Relaxed point defects in Cd4BeS5 (I-4)

Each is one defect in a periodic cell, named by the atoms that it adds and removes. Nearby atoms may have rearranged, and its site needn't be the most stable one. Unless it was free, the lattice is the bulk crystal's, which may come from another functional.

One S vacancy (Be5Cd20S24, charge +2), relaxed in r2SCAN:
49
Lattice="0 8.922 -5.6909 8.922 0 -5.6909 -4.461 -4.461 -8.5363" pbc="T T T"
Cd 3.558 1.86 -17.128
S -0.01 4.456 -15.665
S 5.188 2.861 -15.44
S 3.656 6.012 -15.398
Cd 2.232 -1.131 -14.529
Cd 0.898 2.615 -14.219
Be 4.469 4.452 -14.184
S 2.867 3.688 -13.005
S -2.87 5.243 -13.036
S 6.054 5.226 -13.03
S 0.783 -1.603 -12.593
S -0.746 1.573 -12.607
Cd 1.865 -3.582 -11.39
Be 0.019 0 -11.428
Cd -1.862 3.517 -11.436
Cd 7.047 3.576 -11.401
Cd 1.832 5.428 -11.386
Cd 5.385 7.045 -11.369
Be 8.901 8.917 -11.371
Cd 5.592 -2.247 -11.08
Cd 3.329 2.236 -11.071
S -1.554 -0.797 -10.22
S 1.601 0.726 -10.158
S 7.336 8.173 -10.176
S -0.018 4.434 -9.954
S 3.693 6.037 -9.768
S 5.279 2.889 -9.702
Cd -2.216 1.142 -8.843
Cd -0.891 -2.598 -8.551
Cd 2.629 -0.909 -8.49
Cd 6.348 0.881 -8.524
Cd 0.956 2.612 -8.473
Be 4.469 4.502 -8.54
Cd -0.876 6.33 -8.498
Cd 2.59 7.985 -8.549
S 2.911 3.715 -7.307
S 6.05 5.285 -7.347
S 4.485 0.026 -7.084
S 0.742 -1.577 -6.928
S -0.779 1.588 -6.893
S 8.219 1.619 -6.902
S 0.761 7.364 -6.897
Be 0.005 -0.02 -5.718
Cd 3.478 1.857 -5.657
Cd 1.873 5.406 -5.717
S -1.6 -0.75 -4.492
S 1.558 0.725 -4.478
S 0.016 4.459 -4.301
Cd 0.929 2.598 -2.9

One S vacancy (Be5Cd20S24, charge -2), relaxed in r2SCAN:
49
Lattice="0 8.922 -5.6909 8.922 0 -5.6909 -4.461 -4.461 -8.5363" pbc="T T T"
Cd 3.499 1.845 -17.01
S 1.707 0.606 -15.671
S 0.02 4.442 -15.594
S 5.209 2.907 -15.463
Be 4.441 4.488 -14.265
Cd 0.97 2.533 -14.181
Cd 2.849 -1.076 -13.75
S -2.902 5.242 -13.063
S 2.911 3.692 -13.003
S 6.07 5.2 -13.024
S -0.796 1.614 -12.572
S 0.537 -1.609 -12.515
Cd 4.854 -1.572 -11.895
Cd 4.08 1.604 -11.833
Cd 1.876 -3.475 -11.367
Cd 7.074 3.459 -11.408
Cd -1.907 3.609 -11.399
Cd 1.953 5.358 -11.369
Cd 5.416 7.051 -11.396
Be -0.06 0.03 -11.296
S 1.755 0.762 -10.364
S 7.337 8.167 -10.143
S -1.682 -0.567 -9.96
S 0.022 4.476 -9.981
S 3.744 -2.825 -9.767
S 5.224 2.886 -9.74
S 3.794 6.041 -9.693
Cd 1.069 2.542 -8.694
Cd -1.032 6.404 -8.686
Cd 2.572 -0.894 -8.606
Cd 6.339 0.901 -8.623
Cd -0.937 -2.539 -8.531
Cd 2.615 7.976 -8.495
Be 4.574 4.433 -8.442
Cd -2.883 1.067 -8.043
S 2.897 3.729 -7.321
S 4.455 -0.004 -7.126
S 8.148 1.525 -6.963
S -0.546 1.618 -6.951
S 0.693 7.278 -6.965
S 0.805 -1.601 -6.896
Be -0.025 -0.005 -5.699
Cd 3.456 1.839 -5.701
Cd 1.844 5.381 -5.686
S -1.771 -0.772 -4.699
S 1.547 0.716 -4.403
S -0.007 4.445 -4.243
Cd 0.986 2.629 -2.749
Be 0.006 -0.018 -0.056

One S vacancy (Be5Cd20S24, charge -1, atomic moments summing to 0.5 μB), relaxed in r2SCAN:
49
Lattice="0 8.922 -5.6909 8.922 0 -5.6909 -4.461 -4.461 -8.5363" pbc="T T T"
Cd 3.502 1.843 -17.036
S 0.001 4.441 -15.594
S 5.211 2.862 -15.445
Be 4.459 4.472 -14.275
Be 4.461 -4.439 -14.238
Cd 0.961 2.528 -14.203
Cd 2.855 -0.967 -13.826
S 2.939 3.636 -13.015
S 6.063 5.205 -13.036
S -2.932 5.305 -12.993
S -0.788 1.615 -12.573
S 0.641 -1.586 -12.535
Cd 4.986 -1.467 -11.807
Cd 3.938 1.503 -11.795
Cd 7.071 3.495 -11.404
Cd -1.912 3.605 -11.387
Cd 1.951 5.321 -11.387
Cd 5.414 7.047 -11.394
Cd 1.862 -3.508 -11.344
Be -0.032 0.035 -11.309
S 1.738 0.774 -10.323
S 7.333 8.172 -10.138
S -1.66 -0.604 -9.995
S 0.016 4.476 -9.978
S 3.763 -2.816 -9.807
S 5.187 2.832 -9.81
S 3.78 6.024 -9.711
Cd 2.584 -0.909 -8.585
Cd 6.347 0.94 -8.574
Cd 1.013 2.551 -8.649
Cd -1.005 6.393 -8.649
Cd -0.94 -2.556 -8.51
Be 4.537 4.405 -8.492
Cd 2.605 7.968 -8.516
Cd -2.89 0.966 -8.143
S 2.889 3.709 -7.325
S 6.15 5.062 -7.184
S 4.466 0.001 -7.12
S -0.649 1.59 -6.957
S 0.801 -1.61 -6.888
S 8.154 1.595 -6.905
S 0.697 7.33 -6.936
Be -0.022 -0.004 -5.695
Cd 3.508 1.855 -5.687
Cd 1.859 5.398 -5.707
S -1.741 -0.751 -4.637
S 1.562 0.734 -4.428
S 0.008 4.452 -4.263
Cd 0.979 2.622 -2.779

One Cd vacancy (Be5Cd19S25, charge -2), relaxed in r2SCAN:
49
Lattice="0 8.922 -5.6909 8.922 0 -5.6909 -4.461 -4.461 -8.5363" pbc="T T T"
Cd 3.533 1.893 -17.063
S 0.021 4.503 -15.655
S 5.207 2.854 -15.417
Cd 2.711 -0.882 -14.159
Cd 0.913 2.608 -14.225
Be -4.409 4.455 -14.239
Be 4.406 4.497 -14.25
S 2.868 3.685 -12.979
S 6.055 5.207 -13.024
S -2.974 5.255 -12.993
S 4.565 -0.176 -12.665
S 0.777 -1.579 -12.595
S -0.772 1.604 -12.582
Be 0.005 0.002 -11.375
Cd 3.594 1.749 -11.445
Cd 7.042 3.534 -11.395
Cd -1.962 3.633 -11.429
Cd 1.842 5.395 -11.392
Cd 5.395 7.064 -11.416
Cd 2.006 -3.476 -11.335
S 1.599 0.731 -10.154
S 7.33 8.165 -10.185
S -1.575 -0.742 -10.14
S -0.028 4.446 -9.98
S 3.833 -2.864 -9.777
S 5.195 2.876 -9.764
S 3.708 6.058 -9.764
Cd -1.037 6.404 -8.694
Cd 2.63 -1.045 -8.59
Cd 6.37 0.878 -8.628
Cd 0.932 2.588 -8.558
Cd -2.664 0.881 -8.453
Be 4.469 4.463 -8.55
Cd 2.595 8.006 -8.515
Cd -1.032 -2.611 -8.441
S 2.875 3.722 -7.324
S 6.055 5.198 -7.307
S 4.465 0.019 -7.149
S 0.697 7.297 -6.969
S 0.76 -1.567 -6.919
S -0.723 1.608 -6.917
S 8.149 1.578 -6.93
Cd 3.586 1.879 -5.695
Cd 1.858 5.412 -5.698
Be -0.023 0.004 -5.647
S -1.643 -0.728 -4.601
S 1.628 0.769 -4.48
S 0.001 4.459 -4.259
Cd 0.942 2.582 -2.812

One Cd vacancy (Be5Cd19S25, charge -1, atomic moments summing to 0.7 μB), relaxed in r2SCAN:
49
Lattice="0 8.922 -5.6909 8.922 0 -5.6909 -4.461 -4.461 -8.5363" pbc="T T T"
Cd 3.516 1.887 -17.074
S -0.001 4.494 -15.638
S 3.809 6.026 -15.466
S 5.2 2.836 -15.422
Cd 2.697 -0.913 -14.158
Cd 0.912 2.604 -14.218
Be 4.428 4.468 -14.241
S 2.889 3.664 -12.982
S -2.986 5.247 -13.012
S 6.051 5.202 -13.02
S 4.592 -0.136 -12.693
S 0.777 -1.58 -12.595
S -0.778 1.606 -12.586
Be 0.008 0.003 -11.382
Cd 3.586 1.765 -11.397
Cd 7.051 3.535 -11.395
Cd -1.955 3.611 -11.414
Cd 1.863 5.388 -11.391
Cd 5.386 7.063 -11.417
Cd 1.959 -3.491 -11.336
S -1.571 -0.753 -10.154
S 1.601 0.73 -10.159
S 7.303 8.173 -10.177
S -0.019 4.45 -9.986
S 5.201 2.891 -9.76
S 3.715 6.06 -9.757
Cd -1.038 6.376 -8.677
Cd 2.634 -1.035 -8.587
Cd 6.346 0.903 -8.612
Cd 0.944 2.594 -8.559
Cd -2.601 0.902 -8.495
Be 4.469 4.47 -8.533
Cd 2.595 8.006 -8.524
Cd -1.008 -2.594 -8.447
S 2.874 3.728 -7.323
S 6.062 5.194 -7.286
S 4.464 0.017 -7.145
S 0.69 7.325 -6.965
S 0.769 -1.577 -6.913
S -0.716 1.614 -6.917
S 8.148 1.589 -6.936
Be -0.004 0.014 -5.662
Be 8.913 -0.001 -5.709
Cd 3.581 1.881 -5.702
Cd 1.852 5.416 -5.707
S -1.626 -0.71 -4.581
S 1.626 0.765 -4.484
S 0.002 4.459 -4.263
Cd 0.947 2.587 -2.831

One interstitial S atom (Be5Cd20S26, charge -2), relaxed in r2SCAN:
51
Lattice="0 8.922 -5.6909 8.922 0 -5.6909 -4.461 -4.461 -8.5363" pbc="T T T"
Cd 3.552 1.969 -16.961
S -0.001 4.477 -15.642
S 5.273 2.953 -15.416
Be 4.46 -4.349 -14.22
Cd 2.529 -0.87 -14.229
Cd 0.803 2.574 -14.194
Be 4.385 4.519 -14.245
S 2.834 3.633 -13.108
S -2.913 5.332 -12.988
S 5.793 5.276 -13.002
S 4.418 -0.001 -12.798
S 0.721 -1.603 -12.598
S -0.843 1.477 -12.642
Cd -1.941 3.497 -11.537
Cd 2.035 5.362 -11.453
Cd 1.844 -3.533 -11.411
Be -0.017 -0.031 -11.383
Cd 3.554 1.914 -11.39
Cd 7.188 3.501 -11.381
Cd 5.39 7.084 -11.363
Cd 5.407 -1.803 -11.314
S 0.018 4.432 -10.397
S 1.582 0.78 -10.212
S 7.345 8.188 -10.151
S -1.534 -0.801 -10.118
S 3.644 -2.834 -9.799
S 5.309 2.875 -9.838
S 3.744 6.058 -9.717
Cd 2.596 -0.861 -8.569
Cd -2.632 0.909 -8.567
Cd 6.356 0.936 -8.561
Cd 0.909 2.654 -8.614
Be 4.582 4.429 -8.559
Cd -0.873 -2.602 -8.45
Cd -0.934 6.177 -8.541
Cd 2.573 7.99 -8.52
S 3.115 3.632 -7.411
S 6.059 5.283 -7.302
S 4.481 0.014 -7.139
S 0.008 4.406 -7.144
S 0.861 -1.626 -6.905
S -0.814 1.29 -6.909
S 8.1 1.643 -6.861
S 0.791 7.562 -6.848
Be -0.01 -0.119 -5.691
Cd 3.505 1.872 -5.721
Cd 1.743 5.325 -5.686
S 1.59 0.733 -4.489
S -1.541 -0.836 -4.378
S -0.002 4.445 -3.862
Cd 0.982 2.491 -2.741

One interstitial Be atom (Be6Cd20S25, charge +2), relaxed in r2SCAN:
51
Lattice="0 8.922 -5.6909 8.922 0 -5.6909 -4.461 -4.461 -8.5363" pbc="T T T"
Cd 3.523 1.941 -17.073
S 0.062 4.493 -15.606
S 5.208 2.876 -15.441
Be 4.466 -4.43 -14.226
Cd 2.593 -0.858 -14.218
Cd 0.962 2.568 -14.236
Be 4.442 4.439 -14.221
S 2.872 3.69 -13.019
S -2.87 5.206 -13.028
S 5.994 5.169 -12.962
S 4.519 -0.058 -12.818
S 0.77 -1.593 -12.604
S -0.753 1.583 -12.646
Cd 1.913 -3.513 -11.364
Cd 5.345 -1.928 -11.371
Be 0.02 0.021 -11.41
Cd 3.521 1.838 -11.431
Cd -1.893 3.495 -11.409
Cd 7.037 3.483 -11.379
Cd 1.874 5.376 -11.415
Cd 5.432 7.038 -11.358
S 1.605 0.731 -10.199
S 7.345 8.229 -10.2
S -1.525 -0.706 -10.141
S 0.021 4.391 -10.017
S 5.167 2.88 -9.792
S 3.732 5.991 -9.791
S 3.727 -2.854 -9.703
Cd 0.926 2.538 -8.557
Cd -1.02 6.074 -8.557
Cd -0.936 -2.574 -8.521
Cd 2.51 -0.938 -8.53
Cd -2.561 0.971 -8.531
Cd 6.044 0.988 -8.462
Be 4.461 4.442 -8.547
Cd 2.839 7.919 -8.535
S 6.068 5.19 -7.36
S 2.854 3.695 -7.342
S 8.23 1.526 -7.106
S 0.681 7.45 -7.107
S 4.326 -0.039 -6.998
S 0.709 -1.589 -6.854
S -0.726 1.575 -6.876
Be -0.018 -0.001 -5.687
Cd 3.543 1.924 -5.661
Cd 1.909 5.383 -5.749
S -0.03 4.593 -4.378
S -1.519 -0.682 -4.266
S 1.48 0.708 -4.279
Cd 0.998 2.892 -2.888
Be -0.004 0.015 -2.848

S in place of one Cd atom (Be5Cd19S26, charge +2), loosely relaxed in r2SCAN:
50
Lattice="0 8.922 -5.6909 8.922 0 -5.6909 -4.461 -4.461 -8.5363" pbc="T T T"
Cd 3.515 1.851 -17.104
S -0.083 4.441 -15.591
S 3.627 5.952 -15.466
S 5.18 2.799 -15.408
Cd 2.457 -1.062 -14.299
Cd 0.921 2.589 -14.203
Be 4.497 4.427 -14.224
S 2.901 3.677 -13.013
S 6.054 5.233 -13.049
S 4.628 -0.409 -12.657
S 0.717 -1.57 -12.585
S -0.783 1.647 -12.579
S 5.414 -1.948 -11.627
Cd 1.75 -3.559 -11.379
Be -0.02 0.045 -11.405
Cd 7.06 3.578 -11.42
Cd 1.907 5.401 -11.382
Cd 5.357 7.047 -11.401
Cd -1.862 3.525 -11.254
Cd 3.445 2.015 -11.21
S -1.606 -0.755 -10.202
S 1.584 0.735 -10.169
S 7.285 8.185 -10.145
S 0.027 4.499 -9.947
S 5.247 2.913 -9.755
S 3.725 6.06 -9.733
Cd -0.799 -2.498 -8.577
Cd 2.653 -0.941 -8.568
Cd -2.46 0.95 -8.585
Cd 6.294 0.908 -8.613
Cd 0.947 2.614 -8.521
Be 4.473 4.488 -8.514
Cd -0.912 6.371 -8.521
Cd 2.553 7.982 -8.546
S 2.883 3.739 -7.321
S 6.073 5.218 -7.28
S -2.949 -3.513 -7.245
S 4.473 0.012 -7.141
S 8.15 1.588 -6.968
S 0.812 -1.574 -6.916
S -0.743 1.603 -6.908
S 0.745 7.396 -6.835
Be 8.728 0 -5.758
Be 0.062 0.026 -5.723
Cd 3.527 1.88 -5.726
Cd 1.866 5.396 -5.689
S -1.487 -0.709 -4.503
S 1.617 0.748 -4.496
S -0.003 4.465 -4.286
Cd 0.923 2.585 -2.904

S in place of one Cd atom (Be5Cd19S26, charge +1, atomic moments summing to 0.7 μB), loosely relaxed in r2SCAN:
50
Lattice="0 8.922 -5.6909 8.922 0 -5.6909 -4.461 -4.461 -8.5363" pbc="T T T"
Cd 3.52 1.874 -17.097
S -0.064 4.445 -15.619
S 5.185 2.838 -15.417
S 3.612 5.949 -15.316
Cd 2.483 -1.005 -14.304
Cd 0.924 2.601 -14.209
Be 4.444 4.427 -14.172
S 6.048 5.214 -13.008
S 4.621 -0.276 -12.88
S 2.915 3.57 -12.949
S 0.758 -1.568 -12.573
S -0.782 1.656 -12.578
S 5.276 -1.952 -11.87
Be -0.002 0.04 -11.402
Cd 7.064 3.56 -11.398
Cd 1.904 5.349 -11.393
Cd 5.375 7.055 -11.387
Cd 1.852 -3.525 -11.32
Cd -1.888 3.571 -11.291
Cd 3.524 1.838 -11.239
S -1.581 -0.741 -10.208
S 1.591 0.704 -10.138
S 7.301 8.207 -10.147
S 0.009 4.489 -9.939
S 5.234 2.896 -9.75
S 3.711 6.055 -9.748
Cd -0.77 -2.493 -8.589
Cd 6.293 0.905 -8.588
Cd -2.435 0.986 -8.597
Cd -0.974 6.38 -8.551
Cd 2.629 -0.969 -8.492
Cd 0.96 2.604 -8.525
Be 4.459 4.484 -8.533
Cd 2.552 7.981 -8.544
S -2.95 -3.516 -7.399
S 2.885 3.739 -7.313
S 6.054 5.232 -7.309
S 4.471 0.026 -7.101
S 8.137 1.591 -6.965
S 0.774 -1.593 -6.857
S -0.719 1.605 -6.895
S 0.729 7.371 -6.863
Be 8.774 0.009 -5.76
Be 0.03 0.02 -5.659
Cd 3.548 1.897 -5.691
Cd 1.86 5.4 -5.686
S -1.527 -0.689 -4.47
S 1.627 0.762 -4.479
S 0.002 4.466 -4.263
Cd 0.928 2.583 -2.873

S in place of one Cd atom (Be5Cd19S26, charge +3, atomic moments summing to 0.7 μB), loosely relaxed in r2SCAN:
50
Lattice="0 8.922 -5.6909 8.922 0 -5.6909 -4.461 -4.461 -8.5363" pbc="T T T"
Cd 3.495 1.833 -17.089
S 0.044 4.487 -15.58
S 5.21 2.734 -15.396
Cd 2.439 -1.034 -14.313
Cd 0.925 2.558 -14.214
Be 4.711 4.035 -13.919
S 2.918 3.663 -13.017
S 6.095 5.198 -13.01
S 4.524 -0.332 -12.724
S 0.641 -1.533 -12.645
S -0.804 1.673 -12.593
S 5.257 -1.917 -11.601
Cd 1.69 -3.529 -11.544
Be -0.084 0.052 -11.426
Cd 1.936 5.383 -11.362
Cd 5.352 6.991 -11.359
Cd -1.883 3.546 -11.274
Cd 7.112 3.538 -11.348
Cd 3.483 1.927 -11.246
S 3.903 -2.597 -10.316
S -1.606 -0.787 -10.202
S 1.519 0.794 -10.222
S 7.282 8.151 -10.151
S 0.005 4.529 -9.984
S 5.227 2.897 -9.764
S 3.713 6.054 -9.706
Cd -0.865 -2.535 -8.558
Cd 2.521 -0.679 -8.492
Cd -2.456 0.859 -8.545
Cd 6.268 0.968 -8.534
Cd 0.891 2.668 -8.549
Be 4.45 4.464 -8.519
Cd -0.845 6.327 -8.465
Cd 2.631 8.007 -8.486
S -3.025 -3.535 -7.253
S 2.852 3.723 -7.34
S 6.046 5.21 -7.305
S 4.474 -0.048 -7.117
S 0.794 -1.626 -6.919
S -0.727 1.589 -6.907
S 8.142 1.592 -6.942
S 0.787 7.424 -6.821
Be 0.086 0.012 -5.751
Cd 3.472 1.868 -5.755
Be 8.748 0.014 -5.723
Cd 1.869 5.385 -5.7
S 1.597 0.711 -4.457
S -1.379 -0.645 -4.369
S 0.028 4.473 -4.263
Cd 0.91 2.584 -2.883

S in place of one Be atom (Be4Cd20S26, charge +4), relaxed in r2SCAN:
50
Lattice="0 8.922 -5.6909 8.922 0 -5.6909 -4.461 -4.461 -8.5363" pbc="T T T"
Cd 3.631 1.704 -16.933
S -0.006 4.431 -15.649
S 5.203 2.896 -15.448
Cd 0.994 2.609 -14.216
Be 4.455 4.453 -14.214
Cd 2.445 -0.727 -14.069
S -2.916 5.163 -13.076
S 2.901 3.708 -13.007
S 6.065 5.145 -13.015
S 4.459 -0.001 -12.841
S 0.657 -1.61 -12.59
S -0.69 1.605 -12.609
Cd 5.206 6.914 -11.511
Be 0.01 0.022 -11.367
Cd 3.523 1.879 -11.371
Cd 7.031 3.449 -11.401
Cd 1.882 5.363 -11.41
Cd 5.284 -1.709 -11.265
Cd 1.831 -3.356 -11.249
Cd -1.77 3.361 -11.22
S -1.616 -0.678 -10.174
S 1.602 0.729 -10.174
S 7.397 8.212 -10.224
S 0.044 4.484 -9.941
S 3.723 -2.863 -9.716
S 5.209 2.885 -9.749
S 3.705 6.03 -9.737
Cd -0.737 -2.47 -8.688
Cd 6.165 0.865 -8.656
Cd -1.097 6.273 -8.659
Cd 2.729 8.08 -8.696
S -4.454 -4.453 -8.532
Cd 2.574 -0.889 -8.496
Cd -2.584 0.972 -8.504
Cd 0.936 2.557 -8.547
Be 4.458 4.446 -8.535
S 2.852 3.737 -7.348
S 6.036 5.216 -7.335
S 4.476 -0.001 -7.067
S 0.736 -1.614 -6.884
S -0.733 1.578 -6.922
S 0.712 7.394 -6.859
S 8.212 1.532 -6.846
Be -0.021 0.001 -5.743
Cd 3.481 1.883 -5.743
Cd 1.971 5.225 -5.566
S -1.58 -0.737 -4.482
S 1.556 0.735 -4.505
S -0.038 4.461 -4.311
Cd 1.093 2.648 -2.993

S in place of one Be atom (Be4Cd20S26, charge -2), relaxed in r2SCAN:
50
Lattice="0 8.922 -5.6909 8.922 0 -5.6909 -4.461 -4.461 -8.5363" pbc="T T T"
Cd 3.455 1.684 -17.019
S -0.074 4.471 -15.609
S 5.159 2.792 -15.429
S 3.695 5.975 -15.446
Cd 0.836 2.612 -14.197
Be 4.45 4.4 -14.228
Cd 2.459 -0.919 -14.041
S 2.837 3.677 -13.017
S 6.054 5.12 -13.018
S -2.902 5.184 -12.93
S 4.433 -0.064 -12.71
S 0.635 -1.66 -12.45
S -0.775 1.546 -12.549
Cd 1.847 -3.691 -11.376
Cd 3.522 1.868 -11.375
Cd -1.936 3.527 -11.39
Cd 5.417 6.969 -11.357
Cd 5.472 -1.955 -11.318
Be -0.004 -0.004 -11.308
Cd 7.095 3.503 -11.309
Cd 1.821 5.312 -11.349
S 1.612 0.716 -10.144
S -1.504 -0.731 -10.046
S 7.232 7.975 -10.031
S -0.02 4.335 -9.929
S 5.186 2.825 -9.758
S 3.689 5.943 -9.775
Cd 2.522 -1.049 -8.559
Cd 2.594 7.887 -8.551
Cd -2.685 0.881 -8.496
Cd 6.351 0.859 -8.511
Cd 0.912 2.502 -8.474
Be 4.431 4.393 -8.533
Cd -0.837 6.244 -8.459
Cd -1.033 -2.663 -8.409
S 8.174 2.714 -7.818
S 2.888 3.602 -7.317
S 4.422 -0.171 -7.195
S 5.907 5.189 -7.219
S 0.784 7.357 -6.976
S 0.735 -1.656 -6.877
S -0.785 1.514 -6.871
S 7.719 1.236 -6.317
Cd 1.966 5.502 -5.873
Cd 3.708 1.761 -5.778
Be 0.015 -0.052 -5.674
S 1.727 0.634 -4.598
S -1.524 -0.798 -4.408
S 0.128 4.553 -4.446
Cd 1.441 2.669 -3.203

S in place of one Be atom (Be4Cd20S26, charge +3, atomic moments summing to 0.7 μB), loosely relaxed in r2SCAN:
50
Lattice="0 8.922 -5.6909 8.922 0 -5.6909 -4.461 -4.461 -8.5363" pbc="T T T"
Cd 3.589 1.761 -16.973
S -0.023 4.438 -15.638
S 5.202 2.887 -15.448
S 4.461 -4.444 -14.228
Cd 0.972 2.607 -14.212
Be 4.455 4.456 -14.223
Cd 2.48 -0.766 -14.107
S 2.895 3.707 -13.013
S -2.841 5.222 -12.999
S 6.063 5.163 -13.025
S 4.461 0.002 -12.821
S 0.681 -1.598 -12.59
S -0.709 1.595 -12.607
Cd 5.265 6.946 -11.478
Be 0.006 0.017 -11.369
Cd 3.523 1.879 -11.371
Cd 7.037 3.475 -11.405
Cd 1.881 5.367 -11.411
Cd 1.819 -3.391 -11.263
Cd 5.316 -1.743 -11.277
Cd -1.805 3.4 -11.27
S -1.61 -0.694 -10.173
S 1.6 0.731 -10.174
S 7.281 8.183 -10.132
S 0.036 4.46 -9.96
S 5.213 2.883 -9.757
S 3.715 -2.865 -9.727
S 3.71 6.026 -9.75
Cd 2.685 8.042 -8.658
Cd -0.788 -2.49 -8.642
Cd 6.217 0.891 -8.623
Cd -1.031 6.273 -8.627
Cd 2.581 -0.899 -8.511
Cd -2.588 0.96 -8.513
Cd 0.933 2.555 -8.544
Be 4.46 4.444 -8.542
S 2.867 3.705 -7.351
S 6.029 5.222 -7.332
S 4.477 -0.007 -7.085
S 0.796 7.242 -6.956
S 0.746 -1.602 -6.885
S -0.739 1.578 -6.916
S 8.149 1.673 -6.916
Be -0.013 0.004 -5.722
Cd 3.503 1.87 -5.722
Cd 1.96 5.246 -5.612
S -1.572 -0.743 -4.467
S 1.567 0.745 -4.492
S -0.032 4.476 -4.307
Cd 1.042 2.649 -2.96

S in place of one Be atom (Be4Cd20S26, charge -1, atomic moments summing to 0.6 μB), loosely relaxed in r2SCAN:
50
Lattice="0 8.922 -5.6909 8.922 0 -5.6909 -4.461 -4.461 -8.5363" pbc="T T T"
Cd 3.479 1.643 -16.933
S -0.114 4.486 -15.614
S 5.178 2.813 -15.435
S 3.698 6.017 -15.45
Cd 0.813 2.629 -14.225
Be 4.439 4.427 -14.249
Cd 2.498 -0.812 -14.014
S 2.821 3.697 -13.058
S 6.044 5.165 -13.066
S -2.861 5.246 -12.951
S 4.483 -0.01 -12.719
S -0.796 1.52 -12.6
S 0.671 -1.655 -12.516
Be -0.023 -0.02 -11.356
Cd 3.483 1.901 -11.409
Cd -1.965 3.472 -11.447
Cd 7.066 3.537 -11.412
Cd 1.818 5.344 -11.397
Cd 5.419 6.96 -11.365
Cd 1.819 -3.633 -11.326
Cd 5.451 -1.914 -11.317
S 1.601 0.706 -10.18
S -1.568 -0.735 -10.111
S -0.048 4.349 -10.026
S 7.162 7.921 -9.895
S 5.179 2.889 -9.827
S 3.671 5.963 -9.799
Cd 6.346 0.937 -8.7
Cd 0.904 2.539 -8.563
Be 4.411 4.415 -8.557
Cd -0.973 -2.588 -8.453
Cd 2.648 -0.943 -8.544
Cd -2.619 0.924 -8.504
Cd -0.833 6.232 -8.526
Cd 2.566 7.865 -8.531
S 8.071 2.308 -7.415
S 2.872 3.587 -7.362
S 4.596 -0.065 -7.18
S 5.893 5.185 -7.233
S 0.774 7.248 -6.966
S 0.799 -1.592 -6.93
S -0.743 1.554 -6.901
S 8.04 0.924 -5.793
Cd 3.645 1.786 -5.768
Cd 1.898 5.379 -5.833
Be 0.044 -0.029 -5.712
S 1.704 0.649 -4.561
S -1.498 -0.793 -4.46
S 0.041 4.465 -4.352
Cd 1.246 2.624 -3.124

Cd in place of one S atom (Be5Cd21S24, charge +2), loosely relaxed in r2SCAN:
50
Lattice="0 8.922 -5.6909 8.922 0 -5.6909 -4.461 -4.461 -8.5363" pbc="T T T"
Cd 3.509 1.948 -17.07
S 0.006 4.446 -15.664
S 5.205 2.862 -15.431
S 3.739 6.025 -15.43
Cd 2.572 -0.997 -14.234
Cd 0.918 2.665 -14.162
Be 4.481 4.446 -14.232
Be -4.435 4.451 -14.228
S 2.9 3.743 -12.968
S -2.844 5.171 -13.039
S 6.033 5.232 -12.98
S 4.517 -0.101 -12.884
S 0.77 -1.59 -12.583
S -0.739 1.572 -12.596
Cd 3.353 1.679 -11.658
Cd 7.288 3.56 -11.628
Cd 1.883 -3.523 -11.357
Cd 5.39 -1.956 -11.399
Be -0.003 -0.017 -11.387
Cd -1.891 3.509 -11.39
Cd 1.815 5.395 -11.357
Cd 5.419 7.123 -11.382
S -1.571 -0.779 -10.19
S 1.608 0.709 -10.166
S 7.34 8.215 -10.174
S -0.019 4.424 -9.959
S 3.705 6.098 -9.76
Cd 5.115 2.998 -9.63
Cd -2.574 0.908 -8.607
Cd 0.951 2.572 -8.593
Cd -0.916 -2.597 -8.543
Cd 2.616 -0.975 -8.546
Cd 6.516 0.613 -8.457
Cd -0.91 6.295 -8.545
Cd 2.543 8.081 -8.525
Be 4.194 5.032 -8.113
S 2.851 3.751 -7.296
S 6.039 5.225 -7.299
S 4.469 0.063 -7.161
S -0.708 1.52 -6.981
S 0.78 -1.606 -6.932
S 8.212 1.584 -6.922
S 0.738 7.318 -6.917
Be 0.051 -0.029 -5.73
Cd 3.571 1.893 -5.654
Cd 1.805 5.435 -5.593
S -1.548 -0.829 -4.559
S 1.599 0.769 -4.521
S -0.078 4.458 -4.217
Cd 0.96 2.582 -2.866

Cd in place of one S atom (Be5Cd21S24, charge +4), loosely relaxed in r2SCAN:
50
Lattice="0 8.922 -5.6909 8.922 0 -5.6909 -4.461 -4.461 -8.5363" pbc="T T T"
Cd 3.612 1.799 -17.151
S -0.071 4.445 -15.629
S 5.198 2.861 -15.472
Cd 2.201 -1.142 -14.706
Cd 0.908 2.611 -14.217
Be 4.567 4.324 -14.127
S 2.855 3.777 -13.065
S -2.85 5.215 -13.068
S 6.085 5.221 -13.072
S 0.785 -1.605 -12.651
S -0.737 1.607 -12.618
Be -0.052 0.047 -11.463
Cd 1.765 -3.931 -11.425
Cd -1.858 3.522 -11.441
Cd 7.056 3.587 -11.411
Cd 1.835 5.468 -11.385
Cd 5.409 6.979 -11.38
Cd 2.79 -1.054 -11.292
Cd 5.751 -2.301 -11.106
Cd 3.333 2.455 -11.054
S -1.542 -0.773 -10.249
S 1.616 0.827 -10.152
S 7.388 8.093 -10.234
S -0.003 4.443 -9.99
S 3.645 -2.82 -9.781
S 3.702 6.043 -9.791
S 5.307 2.921 -9.695
Cd -2.197 1.155 -8.863
Cd -0.919 -2.561 -8.578
Cd 6.398 0.912 -8.563
Be 4.501 4.539 -8.561
Cd 2.578 7.961 -8.572
Cd -0.846 6.343 -8.522
Cd 0.902 2.83 -8.317
Cd 2.624 -0.838 -8.23
S 6.057 5.34 -7.38
S 2.967 3.768 -7.285
S 4.596 0.027 -7.064
S 0.685 -1.581 -6.915
S -0.771 1.598 -6.906
S 8.245 1.62 -6.919
S 0.769 7.366 -6.921
Cd 3.385 1.805 -5.786
Be 0.011 0.005 -5.719
Cd 1.879 5.451 -5.708
S -1.568 -0.727 -4.491
S 1.572 0.72 -4.488
S 0.043 4.429 -4.339
Cd 0.946 2.598 -2.917
Be 0 -0.004 -0.029
